Relaxed structures from a DFT study of the ligand transfer F* + Al(CH3)3 → CH3* + AlF(CH3)2, which hands CH3 to a top Si atom (originally bonded to 3 O and 1 F) on α-cristobalite SiO2(101) with 4.9 F per nm²

They can include metastable forms and reference structures, such as a clean host or a free molecule. Learned potentials proposed many of the starting structures, and made any amorphous part.

A slab (AlC3F8H17O56Si32), relaxed in r2SCAN+rVV10 with the first 40 atoms held:
117
Lattice="12.8567 0 0 -2.0524 12.6918 0 0 0 25" pbc="T T F"
H 7.08 2.814 6
H 3.353 5.987 6
H -0.375 9.16 6
H 8.755 12.333 6
H 1.73 0.184 6.474
H 10.859 3.357 6.474
H 7.132 6.53 6.474
H 3.405 9.703 6.474
O 5.86 1.102 7.332
O 2.133 4.275 7.332
O 11.262 7.448 7.332
O 7.535 10.621 7.332
Si 6.589 2.542 7.355
Si 2.862 5.715 7.355
Si -0.866 8.888 7.355
Si 8.264 12.061 7.355
Si 2.254 0.295 7.843
O 9.267 0.518 7.774
Si 11.383 3.467 7.843
O 5.539 3.691 7.774
Si 7.656 6.64 7.843
O 1.812 6.864 7.774
Si 3.929 9.813 7.843
O 10.941 10.037 7.774
O 0 2.816 7.898
O 9.129 5.989 7.898
O 5.402 9.162 7.898
O 1.675 12.335 7.898
Si 5.232 0.017 8.345
O 2.383 1.84 8.29
Si 1.505 3.19 8.345
O 11.512 5.013 8.29
Si 10.634 6.363 8.345
O 7.785 8.186 8.29
Si 6.907 9.536 8.345
O 4.058 11.358 8.29
O 7.806 2.577 8.414
O 4.078 5.75 8.414
O 0.351 8.923 8.414
O 9.481 12.096 8.414
Si 9.104 1.718 8.846
Si 5.377 4.893 8.843
Si 1.649 8.064 8.847
Si 10.778 11.237 8.845
O 10.408 2.673 8.865
O 6.681 5.846 8.866
O 2.953 9.02 8.865
O -0.775 12.193 8.865
O 5.255 0.648 9.835
O 1.53 3.821 9.832
O 10.67 6.993 9.833
O 6.936 10.159 9.836
O 8.904 1.122 10.33
O 5.176 4.301 10.329
O 1.451 7.47 10.333
O 10.578 10.64 10.329
Si 4.716 0.335 11.323
O 0.25 2.087 11.307
Si 0.977 3.528 11.317
O 9.404 5.259 11.309
Si 10.126 6.705 11.324
O 5.665 8.42 11.314
Si 6.391 9.864 11.326
O 1.934 11.587 11.294
O 9.071 7.849 11.744
O 5.339 11.012 11.747
Si 9.517 1.261 11.821
O 3.646 1.463 11.77
Si 5.807 4.437 11.811
O -0.065 4.674 11.754
Si 2.067 7.607 11.824
Si -1.665 10.781 11.819
O 10.989 0.601 11.881
O 7.281 3.787 11.858
O 3.539 6.952 11.877
O -0.193 10.122 11.878
O 9.667 2.811 12.247
O -1.519 12.334 12.241
Si 12.496 0.976 12.303
Si 8.784 4.153 12.301
O 5.927 5.978 12.267
Si 5.042 7.321 12.318
O 2.204 9.156 12.257
Si 1.314 10.492 12.301
O 5.929 0.381 12.382
O 2.211 3.561 12.361
O 11.341 6.747 12.384
O 7.609 9.91 12.382
O 8.535 0.48 12.826
Si 3.515 2.722 12.761
O 4.845 3.606 12.801
Si -0.219 5.891 12.807
O 1.088 6.823 12.83
Si 8.911 9.06 12.801
O 10.214 10.002 12.83
Si 5.183 12.226 12.802
F 12.536 1.555 13.763
F 8.805 4.729 13.762
F 5.08 7.921 13.768
F 1.345 11.092 13.754
F 3.294 2.171 14.242
F -0.43 5.312 14.246
F 8.705 8.481 14.24
F 4.975 11.651 14.242
H 2.822 5.255 14.403
H 4.486 5.318 15.008
C 3.451 5.102 15.287
H 0.654 3.172 15.944
H 3.15 5.884 15.994
Al 3.222 3.341 16.147
H 5.663 2.534 16.218
C 1.413 2.785 16.63
H 1.302 1.698 16.664
C 4.803 2.467 16.893
H 4.638 1.408 17.108
H 1.142 3.152 17.626
H 5.12 2.931 17.833

A slab (AlC3F8H17O56Si32), relaxed in r2SCAN+rVV10 with the first 40 atoms held:
117
Lattice="12.8567 0 0 -2.0524 12.6918 0 0 0 25" pbc="T T F"
H 7.08 2.814 6
H 3.353 5.987 6
H -0.375 9.16 6
H 8.755 12.333 6
H 1.73 0.184 6.474
H 10.859 3.357 6.474
H 7.132 6.53 6.474
H 3.405 9.703 6.474
O 5.86 1.102 7.332
O 2.133 4.275 7.332
O 11.262 7.448 7.332
O 7.535 10.621 7.332
Si 6.589 2.542 7.355
Si 2.862 5.715 7.355
Si -0.866 8.888 7.355
Si 8.264 12.061 7.355
Si 2.254 0.295 7.843
O 9.267 0.518 7.774
Si 11.383 3.467 7.843
O 5.539 3.691 7.774
Si 7.656 6.64 7.843
O 1.812 6.864 7.774
Si 3.929 9.813 7.843
O 10.941 10.037 7.774
O 0 2.816 7.898
O 9.129 5.989 7.898
O 5.402 9.162 7.898
O 1.675 12.335 7.898
Si 5.232 0.017 8.345
O 2.383 1.84 8.29
Si 1.505 3.19 8.345
O 11.512 5.013 8.29
Si 10.634 6.363 8.345
O 7.785 8.186 8.29
Si 6.907 9.536 8.345
O 4.058 11.358 8.29
O 7.806 2.577 8.414
O 4.078 5.75 8.414
O 0.351 8.923 8.414
O 9.481 12.096 8.414
Si 9.104 1.718 8.846
Si 5.377 4.893 8.843
Si 1.649 8.064 8.847
Si 10.778 11.237 8.846
O 10.408 2.674 8.865
O 6.681 5.847 8.865
O 2.953 9.02 8.865
O -0.775 12.193 8.865
O 5.259 0.648 9.834
O 1.529 3.822 9.831
O 10.671 6.992 9.834
O 6.932 10.16 9.836
O 8.906 1.123 10.331
O 5.176 4.302 10.329
O 1.451 7.47 10.332
O 10.578 10.641 10.33
Si 4.711 0.339 11.319
O 0.235 2.092 11.301
Si 0.968 3.531 11.314
O 9.389 5.267 11.308
Si 10.12 6.707 11.324
O 5.657 8.429 11.318
Si 6.386 9.871 11.327
O 1.928 11.592 11.291
O -0.071 4.681 11.746
O 9.07 7.858 11.738
O 5.338 11.023 11.748
Si 9.512 1.267 11.824
O 3.641 1.472 11.751
Si 5.8 4.44 11.815
Si 2.063 7.61 11.825
Si -1.667 10.787 11.821
O 10.982 0.604 11.896
O 7.272 3.788 11.87
O 3.534 6.954 11.883
O -0.197 10.127 11.883
O 9.663 2.819 12.244
O -1.523 12.34 12.239
Si 12.491 0.982 12.305
Si 8.777 4.159 12.303
O 5.922 5.983 12.267
Si 5.037 7.326 12.321
O 2.202 9.161 12.254
Si 1.313 10.496 12.301
O 5.918 0.385 12.385
O 2.197 3.559 12.363
O 11.331 6.744 12.389
O 7.605 9.915 12.383
O 8.523 0.493 12.829
Si 3.506 2.722 12.752
O 4.828 3.616 12.802
Si -0.224 5.892 12.807
O 1.079 6.829 12.829
Si 8.907 9.066 12.799
O 10.209 10.009 12.831
Si 5.175 12.234 12.805
F 12.546 1.566 13.763
F 8.805 4.737 13.763
F 5.076 7.921 13.772
F 1.351 11.097 13.753
F 3.285 2.151 14.226
F -0.425 5.306 14.244
F 8.701 8.48 14.236
F 4.968 11.659 14.245
H 2.747 5.157 14.499
H 4.426 5.385 15.012
C 3.438 5.052 15.343
H 5.938 2.663 15.776
Al 3.462 3.249 16.148
H 3.094 5.78 16.087
H 0.921 2.883 16.331
C 5.2 2.447 16.557
H 5.147 1.36 16.667
H 1.78 1.453 16.909
C 1.798 2.547 16.893
H 5.626 2.832 17.489
H 1.647 2.874 17.927

A slab (AlC3F8H17O56Si32), relaxed in r2SCAN+rVV10 with the first 40 atoms held:
117
Lattice="12.8567 0 0 -2.0524 12.6918 0 0 0 25" pbc="T T F"
H 7.08 2.814 6
H 3.353 5.987 6
H -0.375 9.16 6
H 8.755 12.333 6
H 1.73 0.184 6.474
H 10.859 3.357 6.474
H 7.132 6.53 6.474
H 3.405 9.703 6.474
O 5.86 1.102 7.332
O 2.133 4.275 7.332
O 11.262 7.448 7.332
O 7.535 10.621 7.332
Si 6.589 2.542 7.355
Si 2.862 5.715 7.355
Si -0.866 8.888 7.355
Si 8.264 12.061 7.355
Si 2.254 0.295 7.843
O 9.267 0.518 7.774
Si 11.383 3.467 7.843
O 5.539 3.691 7.774
Si 7.656 6.64 7.843
O 1.812 6.864 7.774
Si 3.929 9.813 7.843
O 10.941 10.037 7.774
O 0 2.816 7.898
O 9.129 5.989 7.898
O 5.402 9.162 7.898
O 1.675 12.335 7.898
Si 5.232 0.017 8.345
O 2.383 1.84 8.29
Si 1.505 3.19 8.345
O 11.512 5.013 8.29
Si 10.634 6.363 8.345
O 7.785 8.186 8.29
Si 6.907 9.536 8.345
O 4.058 11.358 8.29
O 7.806 2.577 8.414
O 4.078 5.75 8.414
O 0.351 8.923 8.414
O 9.481 12.096 8.414
Si 9.104 1.718 8.846
Si 5.377 4.894 8.843
Si 1.649 8.064 8.847
Si 10.778 11.237 8.845
O 10.408 2.674 8.866
O 6.682 5.847 8.866
O 2.953 9.02 8.865
O -0.775 12.193 8.866
O 5.253 0.65 9.834
O 1.529 3.822 9.832
O 10.671 6.99 9.834
O 6.934 10.159 9.836
O 8.905 1.121 10.33
O 5.178 4.302 10.329
O 1.451 7.47 10.333
O 10.578 10.639 10.329
Si 4.718 0.333 11.322
O 0.253 2.085 11.307
Si 0.98 3.527 11.318
O 9.409 5.257 11.317
Si 10.13 6.703 11.326
O 5.671 8.416 11.314
Si 6.393 9.861 11.327
O 1.94 11.584 11.292
O 9.075 7.848 11.744
Si 9.521 1.257 11.82
O 3.645 1.456 11.777
Si 5.809 4.436 11.811
O -0.062 4.671 11.758
Si 2.069 7.606 11.823
Si -1.662 10.779 11.818
O 5.34 11.006 11.755
O 10.993 0.599 11.877
O 7.283 3.787 11.858
O 3.542 6.951 11.872
O -0.19 10.12 11.873
O 9.669 2.807 12.248
O -1.516 12.332 12.24
Si 12.499 0.974 12.302
Si 8.786 4.149 12.305
O 5.927 5.977 12.272
Si 5.043 7.32 12.319
O 2.207 9.155 12.257
Si 1.317 10.49 12.299
O 5.936 0.382 12.376
O 2.216 3.559 12.359
O 11.346 6.747 12.384
O 7.614 9.909 12.381
O 8.541 0.473 12.826
Si 3.519 2.72 12.763
O 4.849 3.601 12.798
Si -0.216 5.89 12.81
O 1.091 6.822 12.83
Si 8.914 9.059 12.801
O 10.218 10 12.83
Si 5.185 12.225 12.804
F 12.538 1.551 13.763
F 8.803 4.718 13.769
F 5.077 7.924 13.767
F 1.344 11.092 13.751
F 3.299 2.177 14.247
F -0.428 5.315 14.25
F 8.709 8.478 14.239
F 4.968 11.664 14.248
H 2.878 5.252 14.33
H 4.519 5.352 14.989
C 3.478 5.13 15.239
H 0.65 3.281 15.93
H 3.141 5.928 15.911
Al 3.226 3.387 16.133
H 5.696 2.678 16.346
H 1.272 1.776 16.607
C 1.404 2.862 16.603
C 4.78 2.499 16.917
H 4.644 1.415 16.986
H 1.146 3.206 17.611
H 4.98 2.848 17.935

A slab (CF7H11O56Si32), relaxed in r2SCAN+rVV10 with the first 40 atoms held:
107
Lattice="12.8567 0 0 -2.0524 12.6918 0 0 0 25" pbc="T T F"
H 7.08 2.814 6
H 3.353 5.987 6
H -0.375 9.16 6
H 8.755 12.333 6
H 1.73 0.184 6.474
H 10.859 3.357 6.474
H 7.132 6.53 6.474
H 3.405 9.703 6.474
O 5.86 1.102 7.332
O 2.133 4.275 7.332
O 11.262 7.448 7.332
O 7.535 10.621 7.332
Si 6.589 2.542 7.355
Si 2.862 5.715 7.355
Si -0.866 8.888 7.355
Si 8.264 12.061 7.355
Si 2.254 0.295 7.843
O 9.267 0.518 7.774
Si 11.383 3.467 7.843
O 5.539 3.691 7.774
Si 7.656 6.64 7.843
O 1.812 6.864 7.774
Si 3.929 9.813 7.843
O 10.941 10.037 7.774
O 0 2.816 7.898
O 9.129 5.989 7.898
O 5.402 9.162 7.898
O 1.675 12.335 7.898
Si 5.232 0.017 8.345
O 2.383 1.84 8.29
Si 1.505 3.19 8.345
O 11.512 5.013 8.29
Si 10.634 6.363 8.345
O 7.785 8.186 8.29
Si 6.907 9.536 8.345
O 4.058 11.358 8.29
O 7.806 2.577 8.414
O 4.078 5.75 8.414
O 0.351 8.923 8.414
O 9.481 12.096 8.414
Si 9.104 1.719 8.844
Si 5.375 4.89 8.847
Si 1.649 8.065 8.845
Si 10.779 11.238 8.844
O 10.407 2.675 8.866
O 6.68 5.846 8.864
O 2.953 9.02 8.865
O -0.774 12.192 8.865
O 5.266 0.649 9.831
O 1.539 3.819 9.832
O 10.662 6.988 9.836
O 6.936 10.164 9.834
O 8.907 1.124 10.33
O 5.169 4.296 10.33
O 1.446 7.477 10.332
O 10.576 10.645 10.33
Si 4.686 0.397 11.314
O 0.206 2.137 11.314
Si 0.984 3.558 11.324
O 9.333 5.304 11.328
Si 10.098 6.728 11.324
O 5.624 8.467 11.323
Si 6.372 9.899 11.322
O 1.888 11.65 11.306
O 3.654 1.56 11.716
O -0.057 4.732 11.71
O 9.069 7.905 11.722
O 5.331 11.064 11.722
Si 9.5 1.292 11.825
Si 5.757 4.448 11.829
Si 2.048 7.642 11.824
Si -1.678 10.814 11.82
O 10.969 0.63 11.92
O 7.233 3.79 11.902
O 3.515 6.976 11.907
O -0.212 10.148 11.908
O 9.643 2.849 12.229
O 5.918 6.009 12.227
O 2.197 9.199 12.229
O -1.528 12.372 12.22
Si 12.483 1.012 12.304
Si 8.738 4.177 12.311
Si 5.028 7.343 12.311
Si 1.301 10.532 12.3
O 5.895 0.413 12.388
O 2.175 3.582 12.402
O 11.305 6.757 12.394
O 7.58 9.939 12.391
O 8.504 0.527 12.832
O 4.773 3.693 12.844
Si -0.233 5.92 12.787
O 1.054 6.885 12.839
Si 8.894 9.1 12.792
O 10.185 10.059 12.837
Si 5.157 12.266 12.786
Si 3.475 2.712 12.866
F 12.552 1.563 13.778
F 8.784 4.731 13.783
F 5.078 7.904 13.78
F 1.351 11.104 13.767
F -0.425 5.313 14.22
F 8.696 8.5 14.226
F 4.953 11.675 14.224
C 3.246 1.994 14.53
H 2.387 1.322 14.551
H 4.129 1.424 14.828
H 3.079 2.777 15.272
